Relaxed structures: P63/mcm Nb5N6(10-10) on P41212 SiO2(100)

2 cells of Nb5N6(10-10) on 3 of SiO2(100), with [1-210] along [010]; the film is strained by −1.0% and −4.7% in the plane and +2.1% along its normal. The learned potential PET-MAD placed the film on the substrate, for up to three pairs of terminations. DFT then relaxed up to 6 Å on each side of the interface, with the rest of the substrate held and the rest of the film rigid, and the same atoms of each slab alone.

The interface (72 N, 60 Nb, 96 O and 48 Si atoms), relaxed in r2SCAN+rVV10:
276
Lattice="4.9536 0 0 0 20.5657 0 0 0 46.08" pbc="T T F"
O 1.137 3.572 6.896
O 1.137 10.427 6.896
O 1.137 17.282 6.896
O 0.629 6.293 7.375
O 0.629 13.148 7.375
O 0.629 20.004 7.375
O 3.039 5.474 7.455
O 3.039 12.329 7.455
O 3.039 19.185 7.455
Si 1.492 4.84 7.659
Si 4.087 6.593 7.701
Si 1.492 11.696 7.659
Si 4.087 13.448 7.701
Si 1.492 18.551 7.659
Si 4.087 20.304 7.701
O 3.666 1.179 8.167
O 3.666 8.034 8.167
O 3.666 14.889 8.167
O 1.343 4.765 9.316
O 1.343 11.62 9.316
O 1.343 18.475 9.316
Si 3.437 1.758 9.692
Si 3.437 8.613 9.692
Si 3.437 15.468 9.692
O 1.906 2.177 9.888
O 1.906 9.032 9.888
O 1.906 15.887 9.888
O 4.392 3.012 9.975
O 4.392 9.867 9.975
O 4.392 16.722 9.975
Si 0.978 3.47 10.198
Si 0.978 10.325 10.198
Si 0.978 17.18 10.198
O 3.796 0.462 10.6
O 3.796 7.317 10.6
O 3.796 14.172 10.6
O 1.174 3.877 11.748
O 1.174 10.733 11.748
O 1.174 17.588 11.748
Si 3.989 0 12.143
Si 3.989 6.855 12.143
Si 3.989 13.71 12.143
O 0.569 6.405 12.353
O 0.569 13.261 12.353
O 0.569 20.116 12.353
O 3.046 5.591 12.481
O 3.046 12.447 12.481
O 3.046 19.302 12.481
Si 1.513 5.141 12.691
Si 1.513 11.997 12.691
Si 1.513 18.852 12.691
O 3.651 1.264 13.086
O 3.651 8.119 13.086
O 3.651 14.974 13.086
O 1.302 4.691 14.224
O 1.302 11.547 14.224
O 1.302 18.402 14.224
Si 3.441 1.714 14.62
Si 3.441 8.569 14.62
Si 3.441 15.424 14.62
O 1.908 2.164 14.83
O 1.908 9.019 14.83
O 1.908 15.874 14.83
O 4.385 2.978 14.958
O 4.385 9.833 14.958
O 4.385 16.688 14.958
Si 0.964 3.428 15.168
Si 0.964 10.283 15.168
Si 0.964 17.138 15.168
O 3.779 0.45 15.563
O 3.779 7.305 15.563
O 3.779 14.16 15.563
O 1.174 3.877 16.701
O 1.174 10.733 16.701
O 1.174 17.588 16.701
Si 3.989 0 17.097
Si 3.989 6.855 17.097
Si 3.989 13.71 17.097
O 0.569 6.405 17.307
O 0.569 13.261 17.307
O 0.569 20.116 17.307
O 3.046 5.591 17.435
O 3.046 12.447 17.435
O 3.046 19.302 17.435
Si 1.513 5.141 17.645
Si 1.513 11.997 17.645
Si 1.513 18.852 17.645
O 3.651 1.264 18.04
O 3.651 8.119 18.04
O 3.651 14.974 18.04
O 1.302 4.691 19.178
O 1.302 11.547 19.178
O 1.302 18.402 19.178
Si 3.441 1.714 19.573
Si 3.441 8.569 19.573
Si 3.441 15.424 19.573
O 1.908 2.164 19.784
O 1.908 9.019 19.784
O 1.908 15.874 19.784
O 4.385 2.978 19.912
O 4.385 9.833 19.912
O 4.385 16.688 19.912
Si 0.964 3.428 20.122
Si 0.964 10.283 20.122
Si 0.964 17.138 20.122
O 3.882 7.246 20.366
O 3.759 0.46 20.53
O 3.729 14.114 20.487
O 1.173 10.736 21.639
O 1.15 3.795 21.688
O 1.202 17.647 21.668
Si 4.116 6.648 21.833
O 3.233 5.301 21.981
O 0.735 6.352 22.048
Si 3.896 13.689 22.035
Si 4.019 0.078 22.073
O 0.609 20.197 22.205
O 0.465 13.242 22.295
Si 1.697 5.111 22.442
O 3.084 19.375 22.443
O 2.925 12.496 22.507
Si 1.401 11.968 22.644
Si 1.536 18.945 22.606
O 3.518 7.723 22.839
O 3.577 15.044 22.869
O 3.728 1.359 23.011
O 1.675 4.96 24.061
O 1.035 11.372 24.096
O 1.507 8.702 24.172
O 1.302 18.664 24.203
Si 3.065 8.273 24.276
Si 3.441 15.662 24.323
O 3.972 9.604 24.445
Si 3.76 2.018 24.493
O 4.34 17.002 24.502
O 4.628 3.394 24.596
O 2.201 2.498 24.728
O 1.919 16.19 24.669
Si 0.581 9.913 24.769
Si 1.19 3.763 25.046
Si 0.853 17.376 25.07
O 4.598 0.982 25.447
O 3.312 7.08 25.361
O 3.661 14.736 25.609
N 1.223 4.38 26.668
Nb 2.695 5.973 26.812
N 0.999 17.37 26.783
Nb 0.882 0.642 26.939
Nb 2.637 15.854 26.931
N 1.028 7.012 27.036
N 2.498 19.93 27.01
N 2.502 1.836 27.143
N 2.58 9.63 27.131
Nb 1.073 10.902 27.059
N 2.59 12.181 27.134
N 1.022 14.754 27.115
Nb 1.809 3.218 28.246
Nb 1.809 18.623 28.179
Nb 1.802 8.288 28.286
Nb 1.821 13.479 28.338
N 3.479 4.407 28.409
Nb 0.152 5.734 28.399
Nb 0.125 16.041 28.448
N 3.428 17.357 28.403
N 0.14 19.854 28.441
Nb 3.418 0.604 28.47
N 0.138 1.937 28.46
N 3.456 7.045 28.453
N 0.167 9.573 28.494
Nb 3.472 10.904 28.508
N 0.17 12.221 28.534
N 3.453 14.727 28.52
N 0.98 4.416 29.942
N 0.974 7.034 29.946
N 0.961 17.37 29.941
Nb 4.261 18.585 29.939
N 2.606 19.829 29.939
Nb 0.97 0.604 30.04
N 2.615 1.941 29.966
Nb 4.276 3.177 29.961
Nb 2.627 5.72 30.007
Nb 4.28 8.317 29.972
N 2.637 9.557 30.006
N 2.634 12.22 30.031
Nb 4.274 13.468 30.001
N 0.962 14.743 29.987
Nb 2.607 16.062 30.037
Nb 1.003 10.888 30.087
Nb 3.385 0.603 31.517
N 0.113 1.938 31.522
N 3.482 4.412 31.52
Nb 0.213 5.737 31.51
N 3.486 7.067 31.515
N 0.13 9.537 31.532
Nb 3.406 10.886 31.546
N 0.133 12.232 31.542
N 3.478 14.713 31.534
Nb 0.202 16.048 31.525
N 3.47 17.379 31.523
N 0.108 19.829 31.516
Nb 0.963 0.607 33.012
Nb 4.277 3.173 33.036
Nb 2.636 5.748 33.013
Nb 4.276 8.318 33.032
Nb 0.963 10.89 33.012
Nb 4.277 13.456 33.036
Nb 2.636 16.031 33.013
Nb 4.276 18.601 33.032
N 2.609 1.924 33.074
N 0.985 4.432 33.084
N 0.987 7.064 33.073
N 2.615 9.571 33.084
N 2.609 12.207 33.074
N 0.985 14.715 33.084
N 0.987 17.347 33.073
N 2.615 19.854 33.084
N 3.461 4.434 34.546
N 0.138 9.576 34.549
N 3.461 14.717 34.546
N 0.138 19.858 34.549
Nb 3.439 0.607 34.611
N 0.134 1.922 34.555
Nb 1.8 3.175 34.602
Nb 0.159 5.75 34.61
N 3.463 7.066 34.552
Nb 1.795 8.315 34.603
Nb 3.439 10.89 34.611
N 0.134 12.204 34.555
Nb 1.8 13.457 34.602
Nb 0.159 16.032 34.61
N 3.463 17.348 34.552
Nb 1.795 18.598 34.603
Nb 0.912 0.608 36.074
N 2.596 1.925 36.101
N 1.006 4.432 36.098
Nb 2.686 5.748 36.07
N 1.002 7.066 36.1
N 2.593 9.572 36.098
Nb 0.912 10.89 36.074
N 2.596 12.208 36.101
N 1.006 14.714 36.098
Nb 2.686 16.031 36.07
N 1.002 17.349 36.1
N 2.593 19.855 36.098
Nb 3.448 0.609 37.62
Nb 1.802 3.173 37.649
Nb 0.148 5.748 37.619
Nb 1.802 8.32 37.647
Nb 3.448 10.892 37.62
Nb 1.802 13.456 37.649
Nb 0.148 16.03 37.619
Nb 1.802 18.603 37.647
N 0.132 1.927 37.681
N 3.461 4.429 37.685
N 3.462 7.064 37.686
N 0.136 9.57 37.687
N 0.132 12.21 37.681
N 3.461 14.711 37.685
N 3.462 17.347 37.686
N 0.136 19.853 37.687
Nb 4.277 3.174 39.05
Nb 4.277 8.319 39.041
Nb 4.277 13.457 39.05
Nb 4.277 18.602 39.041
Nb 1.159 0.611 39.095
Nb 2.439 5.744 39.096
Nb 1.159 10.894 39.095
Nb 2.439 16.027 39.096
N 2.654 1.973 39.216
N 0.942 4.384 39.206
N 0.942 7.114 39.211
N 2.655 9.522 39.212
N 2.654 12.256 39.216
N 0.942 14.666 39.206
N 0.942 17.396 39.211
N 2.655 19.805 39.212

The strained slab of P63/mcm Nb5N6(10-10) alone (72 N and 60 Nb atoms), relaxed in r2SCAN+rVV10:
132
Lattice="4.9536 0 0 0 20.5657 0 0 0 25.6" pbc="T T F"
Nb 1.032 0.603 6.728
N 2.561 1.88 6.696
N 1.03 4.466 6.697
Nb 2.559 5.744 6.729
N 1.029 7.021 6.697
N 2.562 9.608 6.696
Nb 1.032 10.886 6.728
N 2.561 12.163 6.696
N 1.03 14.749 6.697
Nb 2.559 16.027 6.729
N 1.029 17.304 6.697
N 2.562 19.89 6.696
Nb 1.796 3.172 7.93
Nb 1.796 8.315 7.93
Nb 1.796 13.455 7.93
Nb 1.796 18.598 7.93
Nb 3.461 0.602 8.132
Nb 0.129 5.744 8.132
Nb 3.461 10.885 8.132
Nb 0.129 16.027 8.132
N 0.142 1.934 8.173
N 3.449 4.412 8.174
N 3.449 7.075 8.174
N 0.142 9.553 8.172
N 0.142 12.217 8.173
N 3.449 14.695 8.174
N 3.449 17.358 8.174
N 0.142 19.836 8.172
Nb 0.983 0.602 9.725
N 2.625 1.92 9.655
Nb 4.272 3.173 9.66
N 0.966 4.426 9.656
Nb 2.607 5.744 9.726
N 0.966 7.061 9.655
Nb 4.272 8.315 9.658
N 2.624 9.568 9.655
Nb 0.983 10.885 9.725
N 2.625 12.203 9.655
Nb 4.272 13.456 9.66
N 0.966 14.709 9.656
Nb 2.607 16.026 9.726
N 0.966 17.344 9.655
Nb 4.272 18.598 9.658
N 2.624 19.851 9.655
Nb 3.389 0.603 11.209
N 0.121 1.938 11.211
N 3.471 4.408 11.212
Nb 0.201 5.744 11.21
N 3.47 7.08 11.21
N 0.12 9.55 11.211
Nb 3.389 10.886 11.209
N 0.121 12.221 11.211
N 3.471 14.691 11.212
Nb 0.201 16.027 11.21
N 3.47 17.363 11.21
N 0.12 19.833 11.211
Nb 0.959 0.604 12.702
Nb 4.273 3.17 12.726
Nb 2.632 5.745 12.702
Nb 4.272 8.314 12.722
Nb 0.959 10.887 12.702
Nb 4.273 13.453 12.726
Nb 2.632 16.028 12.702
Nb 4.272 18.597 12.722
N 2.605 1.921 12.764
N 0.981 4.429 12.773
N 0.983 7.061 12.763
N 2.611 9.568 12.773
N 2.605 12.204 12.764
N 0.981 14.712 12.773
N 0.983 17.344 12.763
N 2.611 19.851 12.773
N 0.13 1.918 14.244
N 3.457 4.431 14.236
N 3.459 7.062 14.242
N 0.134 9.572 14.239
N 0.13 12.201 14.244
N 3.457 14.713 14.236
N 3.459 17.345 14.242
N 0.134 19.855 14.239
Nb 3.436 0.604 14.301
Nb 1.796 3.171 14.292
Nb 0.155 5.746 14.3
Nb 1.791 8.312 14.293
Nb 3.436 10.886 14.301
Nb 1.796 13.454 14.292
Nb 0.155 16.029 14.3
Nb 1.791 18.595 14.293
Nb 0.908 0.604 15.764
N 2.592 1.922 15.79
N 1.003 4.428 15.788
Nb 2.683 5.745 15.76
N 0.998 7.063 15.79
N 2.589 9.569 15.788
Nb 0.908 10.887 15.764
N 2.592 12.205 15.79
N 1.003 14.711 15.788
Nb 2.683 16.028 15.76
N 0.998 17.346 15.79
N 2.589 19.852 15.788
Nb 3.444 0.605 17.309
Nb 1.798 3.17 17.338
Nb 0.144 5.744 17.308
Nb 1.798 8.317 17.336
Nb 3.444 10.888 17.309
Nb 1.798 13.453 17.338
Nb 0.144 16.027 17.308
Nb 1.798 18.6 17.336
N 0.128 1.923 17.371
N 3.457 4.425 17.375
N 3.459 7.06 17.376
N 0.133 9.567 17.377
N 0.128 12.206 17.371
N 3.457 14.708 17.375
N 3.459 17.343 17.376
N 0.133 19.85 17.377
Nb 4.273 3.171 18.74
Nb 4.273 8.316 18.731
Nb 4.273 13.454 18.74
Nb 4.273 18.599 18.731
Nb 1.155 0.608 18.785
Nb 2.435 5.741 18.785
Nb 1.155 10.89 18.785
Nb 2.435 16.024 18.785
N 2.65 1.97 18.905
N 0.938 4.38 18.895
N 0.938 7.11 18.901
N 2.651 9.519 18.902
N 2.65 12.252 18.905
N 0.938 14.663 18.895
N 0.938 17.393 18.901
N 2.651 19.801 18.902
